Relaxed crystal structures

Ti3FeCo4B2 (P4/mbm), relaxed in r2SCAN:
{"group": "P4/mbm", "cell": {"a": 8.526, "c": 2.96}, "sites": [["Ti", "2a", 0, 0, 0], ["Ti", "4g", 0.1724, 0.6724, 0], ["Fe", "2c", 0, 0.5, 0.5], ["Co", "8j", 0.0727, 0.2184, 0.5], ["B", "4g", 0.3786, 0.8786, 0]]}

Sc2FeNi4AlB2 (P4/mbm), relaxed in r2SCAN:
{"group": "P4/mbm", "cell": {"a": 8.702, "c": 3.013}, "sites": [["Al", "2a", 0, 0, 0], ["Sc", "4g", 0.1728, 0.6728, 0], ["Fe", "2c", 0, 0.5, 0.5], ["Ni", "8j", 0.0718, 0.2219, 0.5], ["B", "4g", 0.3805, 0.8805, 0]]}

Ti2FeRh4AlB2 (P4/mbm), relaxed in r2SCAN:
{"group": "P4/mbm", "cell": {"a": 9.014, "c": 2.953}, "sites": [["Al", "2a", 0, 0, 0], ["Ti", "4g", 0.1691, 0.6691, 0], ["Fe", "2c", 0, 0.5, 0.5], ["Rh", "8j", 0.0696, 0.2175, 0.5], ["B", "4g", 0.3857, 0.8857, 0]]}

Sc2FeRh4AlB2 (Pmc21), relaxed in r2SCAN:
{"group": "Pmc2_1", "cell": {"a": 3.014, "b": 9.312, "c": 9.168}, "sites": [["Al", "2a", 0, 0.7528, 0], ["Sc", "2a", 0, 0.9225, 0.6681], ["Sc", "2a", 0, 0.572, 0.3177], ["B", "2a", 0, 0.8728, 0.3559], ["B", "2a", 0, 0.3716, 0.1166], ["Rh", "2b", 0.5, 0.7493, 0.4888], ["Fe", "2b", 0.5, 0.8223, 0.2122], ["Rh", "2b", 0.5, 0.5342, 0.0649], ["Rh", "2b", 0.5, 0.681, 0.7785], ["Rh", "2b", 0.5, 0.968, 0.924]]}

Sc2FeRh4AlB2 (P4/mmm), relaxed in r2SCAN:
{"group": "P4/mmm", "cell": {"a": 4.09, "c": 8.268}, "sites": [["Fe", "1a", 0, 0, 0], ["Al", "1b", 0, 0, 0.5], ["B", "2g", 0, 0, 0.2337], ["Rh", "4i", 0, 0.5, 0.2749], ["Sc", "1c", 0.5, 0.5, 0], ["Sc", "1d", 0.5, 0.5, 0.5]]}

Sc2Rh5AlB2 (P4/mmm), relaxed in r2SCAN:
{"group": "P4/mmm", "cell": {"a": 4.097, "c": 8.323}, "sites": [["Rh", "1a", 0, 0, 0], ["Al", "1b", 0, 0, 0.5], ["B", "2g", 0, 0, 0.2392], ["Rh", "4i", 0, 0.5, 0.2735], ["Sc", "1c", 0.5, 0.5, 0], ["Sc", "1d", 0.5, 0.5, 0.5]]}
